Relaxed crystal structures

MoCl3 (C2/m), relaxed in r2SCAN:
{"group": "C2/m", "cell": {"a": 6.114, "b": 10.58, "c": 6.474, "beta": 107.88}, "sites": [["Mo", "4g", 0, 0.1664, 0], ["Cl", "4i", 0.231, 0, 0.2313], ["Cl", "8j", 0.2466, 0.3281, 0.2301]]}

WMoF6 (P21/c), relaxed in r2SCAN:
{"group": "P2_1/c", "cell": {"a": 7.729, "b": 5.151, "c": 5.772, "beta": 99.94}, "sites": [["Mo", "2a", 0, 0, 0], ["W", "2b", 0.5, 0, 0], ["F", "4e", 0.252, 0.8659, 0.0168], ["F", "4e", 0.0676, 0.3156, 0.8181], ["F", "4e", 0.5681, 0.682, 0.8197]]}

MoClF2 (Imma), relaxed in r2SCAN:
{"group": "Imma", "cell": {"a": 6.242, "b": 8.62, "c": 4.91}, "sites": [["Mo", "4a", 0, 0, 0], ["Cl", "4e", 0, 0.25, 0.231], ["F", "8g", 0.25, 0.5659, 0.25]]}

CrMoF6 (P21/c), relaxed in r2SCAN:
{"group": "P2_1/c", "cell": {"a": 7.468, "b": 5.079, "c": 5.426, "beta": 96.82}, "sites": [["Mo", "2a", 0, 0, 0], ["Cr", "2b", 0.5, 0, 0], ["F", "4e", 0.2583, 0.8737, -0.0235], ["F", "4e", 0.076, 0.3394, 0.8403], ["F", "4e", 0.5597, 0.7162, 0.7897]]}

Mo2I3Cl3 (Cc), relaxed in r2SCAN:
{"group": "Cc", "cell": {"a": 7.887, "b": 23.311, "c": 6.925, "beta": 126.51}, "sites": [["Mo", "4a", 0, 0.7928, 0], ["Mo", "4a", 0.0067, 0.9586, 0.003], ["I", "4a", 0.2612, 0.8751, 0.0061], ["I", "4a", 0.2581, 0.9571, 0.505], ["I", "4a", 0.2389, 0.7885, 0.4986], ["Cl", "4a", 0.7902, 0.8759, -0.0269], ["Cl", "4a", 0.7933, 0.028, 0.0555], ["Cl", "4a", 0.2508, 0.718, 0.0523]]}
